Relaxed point defects in La10Bi8O27 (P1)

Each is one defect in a periodic cell, named by the atoms that it adds and removes. Nearby atoms may have rearranged, and its site needn't be the most stable one. Unless it was free, the lattice is the bulk crystal's, which may come from another functional.

Mn in place of one Bi atom (Bi15La20MnO54, atomic moments summing to 3.7 μB), loosely relaxed in r2SCAN:
90
Lattice="-6.1621 10.194 0.0007 -6.1591 3.0633 9.7539 10.2823 10.1937 -0.0008" pbc="T T T"
La -6.159 10.19 0.001
O -2.064 8.006 0.52
O 6.156 8.019 0.536
O 2.042 7.848 0.726
O 4.109 18.074 0.736
O 0.039 4.155 0.772
O -0.05 11.347 0.807
O 4.137 11.349 0.777
O -4.074 11.37 0.774
O 8.167 11.37 0.821
O 2.091 14.335 0.829
O -2.12 14.374 0.769
O 6.106 14.368 0.784
O -3.944 6.576 2.393
O -0.212 6.554 2.407
O 4.308 6.555 2.398
O -6.192 10.408 2.443
O 2.027 10.387 2.42
O 1.882 16.781 2.422
O -2.052 10.441 2.462
O 6.164 10.451 2.474
Bi 0.029 4.556 2.791
Bi -2.1 14.753 2.79
Bi 2.074 14.786 2.831
Bi 6.145 14.773 2.79
La -2.06 8.065 2.95
Bi -4.108 11.14 2.945
Bi -0.002 11.11 2.934
Bi 4.089 11.136 2.945
La 2.05 7.843 3.026
Bi 8.205 11.13 2.952
La 4.114 18.089 3.019
La -0.012 18.269 2.961
O -4.116 15.164 3.141
O 4.114 15.124 3.2
O -4.151 9.14 3.71
O 4.059 9.137 3.703
O 0.022 9.151 3.807
O 2.08 19.358 3.831
O -2.072 7.45 5.398
O 2.102 7.453 5.446
O -0.094 17.659 5.402
O -6.121 7.401 5.462
O -4.121 11.259 6.008
O 4.106 11.299 5.996
Bi -2.025 5.441 6.243
La -4.1 8.836 6.215
Bi 4.14 15.604 6.239
Bi -0.125 15.659 6.248
La -2.063 19.057 6.217
La -0.011 8.573 6.258
La 2.036 18.717 6.27
Bi -6.173 12.022 6.474
Bi -2.074 12.034 6.488
Bi 2.051 12.064 6.49
Bi 0.001 22.226 6.473
Mn -4.076 16.249 6.688
O 2.014 16.267 6.728
O -4.081 6.046 6.757
O -5.984 16.365 6.789
O -2.202 16.385 6.826
O -6.444 9.978 6.891
O -1.815 9.99 6.901
O 1.79 10.021 6.895
O 0.261 20.186 6.897
O -8.232 12.814 7.025
O -0.011 12.777 7.033
O -6.18 5.22 8.396
O -4.1 15.401 8.371
O -8.157 15.563 8.364
O -0.05 15.559 8.371
O -4.121 8.635 8.556
O -10.521 12.239 8.552
O -5.937 12.232 8.551
O -2.289 12.221 8.566
O 2.294 12.27 8.566
O -2.077 18.866 8.588
O -8.234 8.521 8.702
O 0.02 8.552 8.72
La -4.113 6.358 9.219
La 2.054 16.492 9.244
La -6.14 16.508 9.28
La -2.074 16.562 9.279
La -6.187 9.847 9.447
La -8.232 13.238 9.423
La -0.033 13.244 9.433
La -4.128 20.077 9.449
La -2.038 9.833 9.462
La 0.009 20.043 9.45
La -4.104 13.235 9.727

Mn in place of one Bi atom (Bi15La20MnO54, charge -2, atomic moments summing to 3.7 μB), loosely relaxed in r2SCAN:
90
Lattice="-6.1621 10.194 0.0007 -6.1591 3.0633 9.7539 10.2823 10.1937 -0.0008" pbc="T T T"
La -6.162 10.196 0.02
La 2.049 10.187 0.008
O -2.079 7.971 0.505
O 6.109 8.063 0.502
O 6.151 14.413 0.642
O 0.033 4.192 0.652
O 2.069 7.847 0.72
O 4.093 18.069 0.732
O 4.133 11.347 0.795
O -4.068 11.366 0.779
O -0.076 11.353 0.825
O 8.161 11.369 0.839
O -2.154 14.389 0.766
O 2.144 14.338 0.875
O 1.763 16.845 2.285
O -4.005 6.556 2.375
O -0.17 6.571 2.352
O 4.341 6.572 2.365
O -2.058 10.338 2.426
O 1.991 10.395 2.434
O -6.178 10.427 2.451
O 6.15 10.481 2.501
Bi -3.733 4.486 2.695
Bi -0.22 4.506 2.705
Bi -2.173 14.777 2.811
La -2.08 7.958 2.933
Bi 2.015 14.877 2.89
La -0.04 18.296 2.948
La 2.021 7.736 3.031
Bi -4.105 11.102 2.964
Bi -0.038 11.062 2.956
Bi 8.219 11.113 2.969
Bi 4.064 11.153 2.973
La 4.123 17.928 3.025
O 2.032 5.096 3.119
O 3.915 15.406 3.432
O -4.16 9.091 3.71
O 4.031 9.144 3.711
O 0.004 9.098 3.819
O 2.079 19.34 3.831
O -2.069 7.442 5.426
O -0.111 17.669 5.401
O 2.102 7.469 5.481
O -6.1 7.436 5.554
O -4.119 11.25 5.962
O 4.097 11.299 5.983
La -4.105 8.838 6.201
Bi 4.144 15.596 6.188
Bi -0.129 15.663 6.246
La -2.079 19.062 6.211
Bi -2.017 5.435 6.262
La -0.012 8.572 6.264
La 2.038 18.731 6.259
Bi -6.162 12.055 6.498
Bi -2.084 12.053 6.482
Bi 2.049 12.091 6.494
Bi -0.008 22.236 6.492
Mn -4.079 16.252 6.724
O 2.005 16.268 6.693
O -4.062 6.019 6.758
O -5.986 16.381 6.836
O -6.448 10.014 6.875
O -1.804 10.014 6.896
O 1.765 10.053 6.877
O -2.201 16.381 6.857
O 0.248 20.192 6.888
O -8.229 12.781 7.038
O -0.019 12.78 7.023
O -6.178 5.182 8.385
O -4.109 15.399 8.418
O -8.142 15.539 8.386
O -0.048 15.543 8.364
O -4.119 8.641 8.538
O -2.321 12.253 8.55
O -10.527 12.237 8.57
O -5.93 12.238 8.579
O 2.286 12.282 8.572
O -2.104 18.877 8.578
O -8.215 8.54 8.66
O 0.025 8.555 8.739
La -4.126 6.351 9.222
La -6.141 16.524 9.331
La 2.07 16.522 9.25
La -2.061 16.589 9.326
La -0.043 13.272 9.435
La -6.182 9.813 9.457
La -2.05 9.839 9.481
La -8.24 13.224 9.457
La 0.006 20.001 9.479
La -4.14 20.08 9.469

Mn in place of one Bi atom (Bi15La20MnO54, charge -4, atomic moments summing to 3.7 μB), loosely relaxed in r2SCAN:
90
Lattice="-6.1621 10.194 0.0007 -6.1591 3.0633 9.7539 10.2823 10.1937 -0.0008" pbc="T T T"
La -0.013 0.04 0.03
La 2.056 10.2 0.014
O -2.082 7.994 0.524
O 6.161 7.99 0.519
O 2.013 14.504 0.472
O 6.196 14.509 0.499
O 2.031 7.858 0.734
O 4.094 18.117 0.729
O 0.014 4.205 0.756
O 4.151 11.32 0.783
O -4.062 11.366 0.806
O -0.064 11.358 0.849
O -2.114 14.359 0.756
O 8.136 11.371 0.852
O -4.098 6.544 2.273
O 1.999 16.742 2.265
O -0.197 6.577 2.39
O 4.292 6.56 2.356
O 6.175 10.332 2.445
O -2.068 10.332 2.454
O 2.023 10.397 2.467
O -6.199 10.486 2.486
Bi 2.387 14.659 2.657
Bi 5.827 14.652 2.659
Bi -0.077 4.546 2.806
Bi -2.018 14.731 2.8
La -2.135 7.927 2.936
La 0.045 18.136 2.937
La 2.05 7.739 3.032
Bi -4.099 11.11 3
Bi -0.032 11.052 2.97
Bi 4.118 11.086 2.962
Bi 8.17 11.101 2.978
La 4.097 17.977 3.041
O -4.123 15.076 3.083
O -4.173 9.091 3.717
O 4.077 9.061 3.689
O -0.001 9.069 3.79
O 2.084 19.305 3.838
O 4.083 15.652 3.917
O 2.096 7.436 5.433
O -2.083 7.452 5.404
O -0.097 17.675 5.405
O -6.108 7.542 5.715
O -4.135 11.259 5.866
O 4.099 11.292 5.936
Bi -2.046 5.432 6.245
La -0.018 8.564 6.243
La -4.107 8.863 6.222
Bi -0.116 15.665 6.242
Bi 4.125 15.667 6.23
La -2.079 19.032 6.194
La 2.04 18.77 6.293
Bi -6.156 12.127 6.508
Bi -2.102 12.087 6.48
Bi 2.046 12.066 6.474
Bi -0.022 22.263 6.478
Mn -4.074 16.24 6.723
O -4.059 6.07 6.795
O -1.835 10.034 6.834
O 1.973 16.329 6.764
O -5.994 16.403 6.837
O 1.789 10.018 6.873
O -6.45 10.093 6.883
O -2.183 16.458 6.88
O 0.247 20.225 6.887
O -0.031 12.682 7.034
O -8.232 12.768 7.029
O -4.094 15.281 8.356
O -8.172 15.502 8.396
O -0.055 15.459 8.378
O -6.177 5.231 8.516
O -10.543 12.305 8.544
O 2.301 12.315 8.538
O -4.122 8.665 8.567
O -2.326 12.209 8.565
O -5.936 12.265 8.596
O -2.051 18.923 8.557
O -8.143 8.575 8.669
O -0.124 8.588 8.665
La -4.138 6.358 9.254
La 2.044 16.542 9.284
La -6.142 16.552 9.301
La -2.066 16.615 9.311
La -6.197 9.841 9.459
La -2.044 9.818 9.461
La -0.028 13.235 9.452
La -8.25 13.251 9.472
La -4.111 20.005 9.476
La -0.025 20 9.487

Mn in place of one Bi atom (Bi15La20MnO54, charge -3, atomic moments summing to 4.3 μB), loosely relaxed in r2SCAN:
90
Lattice="-6.1621 10.194 0.0007 -6.1591 3.0633 9.7539 10.2823 10.1937 -0.0008" pbc="T T T"
La -6.167 10.208 0.026
La 2.051 10.193 0.017
O -2.087 7.986 0.512
O 6.107 8.023 0.499
O 6.156 14.437 0.604
O 0.051 4.198 0.685
O 2.047 7.853 0.72
O -2.153 14.381 0.746
O 2.084 14.468 0.66
O 4.132 18.071 0.73
O 4.137 11.348 0.79
O -4.064 11.364 0.788
O -0.064 11.371 0.842
O 8.15 11.375 0.846
O 1.859 16.804 2.218
O 4.296 6.564 2.341
O -4.03 6.54 2.384
O -0.185 6.571 2.356
O -2.057 10.348 2.441
O 2.009 10.386 2.45
O 6.168 10.383 2.455
O -6.198 10.459 2.464
Bi -3.766 4.461 2.678
Bi -0.15 4.517 2.735
Bi 2.067 14.746 2.83
Bi -2.133 14.752 2.795
La -2.098 7.958 2.933
La -0.001 18.19 2.934
La 2.041 7.727 3.032
Bi -4.11 11.105 2.972
Bi -0.026 11.058 2.967
Bi 4.093 11.118 2.974
Bi 8.19 11.095 2.976
La 4.088 17.904 3.042
O 2.03 5.065 3.139
O -4.168 9.096 3.708
O 4.055 9.089 3.704
O 0.005 9.087 3.806
O 3.802 15.584 3.766
O 2.08 19.315 3.837
O -2.068 7.451 5.414
O -0.104 17.677 5.422
O 2.101 7.465 5.48
O -6.091 7.492 5.641
O -4.129 11.266 5.942
O 4.105 11.292 5.959
La -4.109 8.852 6.201
Bi 4.117 15.621 6.156
Bi -0.11 15.664 6.242
La -2.07 19.056 6.198
Bi -2.019 5.441 6.256
La -0.015 8.581 6.257
La 2.04 18.748 6.277
Bi -6.161 12.094 6.505
Bi -2.089 12.077 6.481
Bi 2.058 12.092 6.503
Bi -0.015 22.257 6.487
O -4.052 6.025 6.745
Mn -4.079 16.248 6.721
O 2 16.29 6.718
O -5.988 16.389 6.83
O -1.816 10.032 6.86
O 1.777 10.048 6.858
O -6.46 10.06 6.874
O -2.203 16.382 6.859
O 0.257 20.217 6.893
O -0.019 12.733 7.027
O -8.232 12.789 7.033
O -6.181 5.185 8.437
O -4.111 15.355 8.391
O -8.146 15.526 8.383
O -0.042 15.51 8.377
O -4.13 8.649 8.537
O -2.327 12.247 8.553
O -10.531 12.267 8.56
O -5.938 12.259 8.589
O 2.289 12.282 8.581
O -2.061 18.883 8.56
O -8.183 8.548 8.671
O -0.042 8.571 8.695
La -4.144 6.34 9.2
La -6.137 16.55 9.322
La 2.077 16.516 9.255
La -2.065 16.59 9.316
La -6.189 9.821 9.455
La -2.055 9.834 9.469
La -8.242 13.24 9.462
La -0.035 13.252 9.452
La -4.129 20.016 9.489
La -0.014 20.012 9.486

Mn in place of one Bi atom (Bi15La20MnO54, charge -1, atomic moments summing to 3.1 μB), loosely relaxed in r2SCAN:
90
Lattice="-6.1621 10.194 0.0007 -6.1591 3.0633 9.7539 10.2823 10.1937 -0.0008" pbc="T T T"
La -6.167 10.199 0.018
O -2.081 7.99 0.51
O 6.128 8.043 0.526
O 0.026 4.173 0.715
O 2.068 7.848 0.719
O 6.116 14.41 0.707
O 4.095 18.08 0.73
O -0.067 11.345 0.816
O -4.074 11.37 0.778
O 4.134 11.35 0.785
O 8.159 11.373 0.835
O -2.152 14.386 0.768
O 2.118 14.311 0.859
O -3.978 6.568 2.369
O -0.185 6.568 2.367
O 4.325 6.564 2.392
O -2.058 10.374 2.441
O 2.005 10.387 2.428
O 1.824 16.801 2.367
O -6.186 10.415 2.453
O 6.153 10.468 2.491
Bi -0.091 4.532 2.759
Bi 6.241 14.718 2.757
Bi -2.167 14.772 2.796
La -2.074 7.988 2.944
Bi -0.026 11.082 2.945
Bi 2.115 14.83 2.854
La 2.032 7.794 3.022
Bi -4.107 11.115 2.956
Bi 4.074 11.143 2.959
Bi 8.208 11.125 2.964
La 4.121 18.02 3.014
La -0.024 18.283 2.957
O 2.009 5.06 3.12
O 4.107 15.313 3.228
O -4.158 9.11 3.711
O 4.042 9.139 3.706
O 0.01 9.121 3.813
O 2.078 19.349 3.833
O -2.075 7.449 5.425
O -0.104 17.666 5.406
O -6.12 7.416 5.5
O 2.099 7.463 5.467
O -4.121 11.248 5.977
O 4.098 11.301 5.981
Bi -2.025 5.439 6.248
La -4.107 8.836 6.209
Bi 4.133 15.607 6.23
La -2.073 19.067 6.211
La -0.016 8.583 6.26
Bi -0.127 15.666 6.252
La 2.034 18.729 6.269
Bi -6.172 12.038 6.491
Bi -2.081 12.039 6.487
Bi 2.048 12.083 6.497
Bi -0.006 22.232 6.485
Mn -4.083 16.255 6.703
O 2.004 16.276 6.726
O -4.081 6.025 6.759
O -5.986 16.387 6.819
O -2.206 16.387 6.841
O -6.444 9.994 6.884
O -1.815 10 6.91
O 1.775 10.042 6.889
O 0.247 20.191 6.897
O -8.232 12.774 7.036
O -0.017 12.773 7.029
O -6.191 5.205 8.392
O -4.109 15.401 8.386
O -8.155 15.55 8.379
O -0.052 15.551 8.371
O -4.127 8.637 8.548
O -10.537 12.246 8.56
O -5.931 12.231 8.569
O -2.306 12.241 8.559
O 2.286 12.278 8.574
O -2.111 18.872 8.579
O -8.227 8.535 8.682
O 0.031 8.553 8.735
La -4.125 6.354 9.222
La -6.151 16.511 9.31
La 2.054 16.519 9.268
La -2.069 16.574 9.297
La -8.242 13.231 9.44
La -0.04 13.258 9.439
La -6.187 9.824 9.459
La -2.047 9.839 9.48
La 0 20.023 9.472
La -4.139 20.085 9.467
La -4.108 13.243 9.748

Mn in place of one Bi atom (Bi15La20MnO54, charge +1, atomic moments summing to 2.9 μB), loosely relaxed in r2SCAN:
90
Lattice="-6.1621 10.194 0.0007 -6.1591 3.0633 9.7539 10.2823 10.1937 -0.0008" pbc="T T T"
La 4.122 20.371 0.006
O -2.052 7.995 0.532
O 6.131 8.02 0.542
O 2.039 7.866 0.692
O -2.11 14.399 0.747
O 4.12 18.063 0.744
O 0.039 4.17 0.76
O -0.046 11.347 0.798
O 4.123 11.335 0.762
O -4.078 11.363 0.78
O 8.174 11.358 0.815
O 2.08 14.335 0.835
O 6.103 14.371 0.791
O -3.922 6.561 2.417
O -0.167 6.57 2.407
O 4.26 6.589 2.392
O -6.185 10.404 2.445
O -2.044 10.425 2.42
O 2.025 10.38 2.397
O 1.859 16.785 2.419
O 6.152 10.455 2.454
Bi 0.028 4.563 2.782
Bi -2.085 14.774 2.771
Bi 2.07 14.793 2.838
Bi 6.128 14.761 2.803
Bi -4.105 11.13 2.939
Bi 0.003 11.117 2.928
Bi 4.079 11.148 2.923
Bi 8.206 11.114 2.943
La 2.05 7.864 3.008
La -2.045 8.054 2.963
La 4.113 18.083 3.027
La -0.027 18.276 2.96
O -4.109 15.078 3.166
O 4.104 15.174 3.181
O -4.138 9.136 3.721
O 0.026 9.165 3.813
O 4.056 9.176 3.763
O 2.068 19.354 3.836
O 2.098 7.433 5.42
O -2.054 7.464 5.415
O -0.096 17.635 5.391
O -6.131 7.406 5.475
O 4.147 11.698 5.933
O -4.119 11.246 6.096
Bi -2.019 5.453 6.242
La -4.095 8.787 6.213
Bi 4.147 15.606 6.244
La -2.07 18.956 6.228
La 0.012 8.578 6.252
Bi -0.121 15.646 6.258
La 2.028 18.697 6.271
Bi -6.125 12.002 6.455
Bi -2.086 12.022 6.468
Bi 1.995 12.055 6.521
Bi 0.042 22.166 6.549
Mn -4.084 16.242 6.68
O 2.007 16.247 6.724
O -4.073 6.072 6.759
O -5.987 16.372 6.791
O -2.203 16.438 6.831
O -6.466 9.985 6.875
O -1.795 9.995 6.885
O 1.899 9.993 6.873
O -8.283 12.829 6.883
O 0.164 20.118 6.919
O 0.008 12.78 7.016
O -6.176 5.208 8.396
O -4.099 15.395 8.357
O -8.154 15.525 8.367
O -0.06 15.547 8.379
O -4.119 8.629 8.548
O -6.012 12.266 8.532
O -2.269 12.252 8.536
O -10.466 12.214 8.602
O 2.278 12.251 8.578
O -2.093 18.853 8.6
O -8.237 8.515 8.694
O 0.045 8.56 8.701
La -4.113 6.358 9.227
La 2.059 16.487 9.242
La -6.143 16.511 9.279
La -2.082 16.555 9.292
La -6.187 9.827 9.449
La -2.042 9.842 9.456
La -8.23 13.247 9.491
La -0.035 13.251 9.476
La 0.009 19.997 9.505
La -4.128 20.054 9.483
La -4.114 13.238 9.695

Mn in place of one Bi atom (Bi15La20MnO54, charge +3, atomic moments summing to 1 μB), loosely relaxed in HSE06:
90
Lattice="-6.1621 10.194 0.0007 -6.1591 3.0633 9.7539 10.2823 10.1937 -0.0008" pbc="T T T"
La -0.005 0.013 0.015
O -2.058 8.007 0.604
O 6.124 7.999 0.55
O 0.006 4.255 0.725
O 1.985 7.922 0.668
O -2.087 14.437 0.713
O 4.229 18.104 0.715
O -4.083 11.301 0.787
O 4.118 11.322 0.778
O 8.21 11.317 0.787
O 2.098 14.376 0.788
O 6.098 14.387 0.808
O -0.024 11.39 0.856
O -3.899 6.528 2.448
O -0.098 6.601 2.447
O 4.173 6.617 2.399
O -6.197 10.394 2.432
O 2.048 10.394 2.409
O 6.151 10.417 2.39
O 1.886 16.816 2.357
O -2.022 10.45 2.459
Bi 0.009 4.584 2.749
Bi -2.081 14.793 2.729
Bi 6.104 14.731 2.834
Bi 2.076 14.824 2.782
Bi -4.133 11.108 2.949
Bi 4.116 11.133 2.907
Bi 8.187 11.107 2.927
La -0.027 18.271 2.95
La 2.041 7.956 2.984
La -2.045 8.055 3.012
Bi 0.034 11.131 2.977
La 4.119 18.11 3.025
O -4.114 14.814 3.158
O 4.093 15.172 3.172
O -4.135 9.141 3.743
O 0.029 9.189 3.837
O 4.08 9.198 3.817
O 2.058 19.357 3.817
O 2.065 7.387 5.421
O -2.079 7.477 5.435
O -0.045 17.675 5.447
O -6.163 7.472 5.48
O -4.189 11.395 6.089
O -8.926 12.22 6.13
O 4.807 12.28 6.18
La -2.127 18.763 6.238
Bi -2.098 5.509 6.269
La 0.012 8.595 6.275
La -4.112 8.797 6.259
Bi -4.135 15.625 6.279
Bi -0.022 15.67 6.272
Bi 4.167 15.674 6.283
La 2.054 18.738 6.256
Bi -6.148 11.953 6.465
Bi -2.063 12.022 6.491
Bi 2.037 12.088 6.568
O -4.101 6.236 6.829
O 2.012 10.019 6.77
O 2.062 16.346 6.778
O -6.18 16.377 6.796
O -2.089 16.352 6.798
Mn 0.002 21.95 6.842
O -6.421 9.967 6.949
O -1.863 9.993 6.874
O -0.031 20.285 6.92
O 0.071 12.609 6.957
O -6.167 5.223 8.426
O -10.244 12.203 8.449
O -8.216 15.422 8.394
O -4.131 15.421 8.415
O -0.006 15.496 8.383
O -2.259 12.284 8.538
O -6.128 12.369 8.502
O -4.119 8.666 8.589
O 2.293 12.206 8.614
O -2.066 18.805 8.593
O -8.332 8.555 8.657
O 0.078 8.59 8.66
La 2.057 16.503 9.246
La -4.119 6.391 9.253
La -6.152 16.543 9.25
La -2.074 16.535 9.274
La -6.197 9.851 9.484
La -2.059 9.867 9.456
La -0.02 13.225 9.496
La -4.103 20.026 9.476
La 0.026 19.92 9.633
La -8.163 13.322 9.73
La -4.125 13.258 9.713

Mn in place of one Bi atom (Bi15La20MnO54, charge +2, atomic moments summing to 1.9 μB), loosely relaxed in HSE06:
90
Lattice="-6.1621 10.194 0.0007 -6.1591 3.0633 9.7539 10.2823 10.1937 -0.0008" pbc="T T T"
O 6.115 8.001 0.544
O -2.018 7.993 0.624
O 0.029 4.25 0.743
O 1.992 7.929 0.675
O -2.084 14.433 0.718
O 4.187 18.082 0.726
O -4.081 11.333 0.784
O 4.113 11.315 0.769
O 8.212 11.309 0.768
O -0.035 11.384 0.835
O 2.077 14.349 0.804
O 6.094 14.373 0.806
O 4.171 6.618 2.395
O -6.181 10.388 2.413
O -2.033 10.442 2.439
O 2.036 10.405 2.403
O 6.152 10.427 2.384
O 1.863 16.803 2.364
O -3.895 6.537 2.455
O -0.084 6.595 2.475
Bi -2.068 14.796 2.732
Bi 0.026 4.579 2.765
Bi 6.103 14.741 2.825
Bi 2.07 14.816 2.792
Bi -4.135 11.116 2.942
Bi 4.122 11.143 2.902
Bi 8.196 11.11 2.909
La -0.03 18.279 2.947
La 2.046 7.972 2.995
La -2.04 8.058 3.015
Bi 0.016 11.14 2.953
La 4.113 18.115 3.032
O -4.096 14.815 3.177
O 4.088 15.182 3.158
O -4.132 9.148 3.744
O 0.026 9.203 3.835
O 4.076 9.206 3.803
O 2.058 19.361 3.801
O 2.073 7.405 5.419
O -2.075 7.485 5.437
O -0.047 17.671 5.414
O -6.165 7.492 5.482
O -4.2 11.411 6.087
O -8.871 12.188 6.168
O 4.745 12.218 6.205
Bi -2.103 5.51 6.258
La 0.019 8.598 6.273
La -4.12 8.819 6.257
Bi -4.116 15.644 6.267
Bi -0.02 15.68 6.265
Bi 4.156 15.691 6.275
La -2.087 18.821 6.258
La 2.019 18.79 6.277
Bi -6.194 11.956 6.456
Bi -2.062 12.027 6.482
Bi 2.082 12.09 6.559
O -4.103 6.24 6.817
O 2.021 10.02 6.772
O -6.171 16.375 6.784
O -2.078 16.377 6.801
O 2.046 16.369 6.781
O -1.861 9.998 6.87
O 0.081 12.602 6.943
Mn 0.002 21.911 6.886
O -6.408 9.964 6.958
O -0.027 20.188 7.003
O -6.164 5.24 8.419
O -8.216 15.431 8.38
O -4.13 15.42 8.405
O -0.008 15.497 8.379
O -2.264 12.282 8.531
O -6.141 12.368 8.497
O -4.107 8.67 8.588
O -10.248 12.153 8.556
O 2.287 12.201 8.615
O -2.108 18.795 8.615
O -8.289 8.554 8.687
O 0.065 8.582 8.655
La -4.114 6.391 9.245
La -6.158 16.529 9.24
La 2.062 16.499 9.247
La -2.079 16.533 9.272
La -6.2 9.848 9.488
La -2.059 9.868 9.452
La -0.012 13.223 9.474
La -4.102 20.026 9.479
La 0.026 19.951 9.596
La -12.292 13.239 9.73
La -8.202 13.286 9.682
La -4.134 13.258 9.707

Mn in place of one Bi atom (Bi15La20MnO54, charge +4), relaxed in HSE06:
90
Lattice="-6.1621 10.194 0.0007 -6.1591 3.0633 9.7539 10.2823 10.1937 -0.0008" pbc="T T T"
La -1.968 10.291 0.027
La -0.038 0.044 0.068
O -2.114 8.018 0.585
O 6.13 7.992 0.558
O -0.018 4.264 0.708
O 1.98 7.913 0.665
O -2.085 14.437 0.716
O 4.288 18.133 0.715
O -4.088 11.275 0.802
O 4.119 11.328 0.787
O 8.201 11.332 0.813
O 2.117 14.403 0.773
O 6.098 14.377 0.831
O -0.004 11.4 0.883
O -0.114 6.605 2.42
O 4.175 6.608 2.403
O 2.056 10.372 2.415
O 6.147 10.397 2.397
O 1.909 16.823 2.356
O -3.894 6.502 2.475
O -6.209 10.408 2.471
O -2.008 10.458 2.489
Bi -0.013 4.588 2.733
Bi -2.091 14.784 2.735
Bi 2.074 14.828 2.773
Bi 4.108 11.108 2.911
Bi 8.175 11.095 2.948
Bi 6.095 14.706 2.86
La 2.035 7.926 2.98
La -2.045 8.054 3.014
Bi -4.125 11.111 2.97
Bi 0.054 11.123 3.005
La 4.125 18.105 3.027
La -0.027 18.249 2.954
O -4.134 14.819 3.129
O 4.089 15.152 3.191
O -4.134 9.14 3.747
O 0.034 9.173 3.841
O 4.081 9.178 3.826
O 2.052 19.346 3.834
O 2.047 7.36 5.422
O -2.081 7.47 5.436
O -6.148 7.448 5.479
O -0.04 17.672 5.478
O -8.986 12.343 5.989
O 4.884 12.422 6.031
O -4.195 11.403 6.102
La -2.16 18.706 6.22
La 2.087 18.68 6.239
Bi -2.093 5.512 6.288
La 0.007 8.592 6.277
La -4.102 8.785 6.265
Bi -4.152 15.599 6.288
Bi -0.027 15.653 6.275
Bi 4.179 15.657 6.297
Bi -6.146 11.94 6.484
Bi -2.061 12.022 6.496
Bi 2.042 12.076 6.595
O -0.043 20.427 6.743
Mn 0.005 22.038 6.745
O 2.014 10.009 6.787
O -2.103 16.319 6.794
O 2.078 16.305 6.774
O -6.187 16.374 6.814
O -4.098 6.235 6.851
O -1.869 9.992 6.878
O 0.085 12.603 6.95
O -6.433 9.956 6.96
O -10.241 12.33 8.281
O -6.162 5.207 8.439
O -8.217 15.414 8.411
O -4.135 15.416 8.423
O -0.006 15.488 8.384
O -2.244 12.282 8.546
O -6.126 12.36 8.519
O -8.394 8.55 8.621
O -4.126 8.662 8.594
O 2.3 12.199 8.639
O -2.011 18.815 8.575
O 0.084 8.593 8.666
La 2.051 16.503 9.247
La -4.118 6.394 9.273
La -2.073 16.533 9.268
La -6.149 16.55 9.268
La -6.181 9.85 9.491
La -2.057 9.856 9.465
La -0.026 13.222 9.516
La -4.122 20.015 9.484
La -4.118 13.255 9.717
La 0.027 19.854 9.716
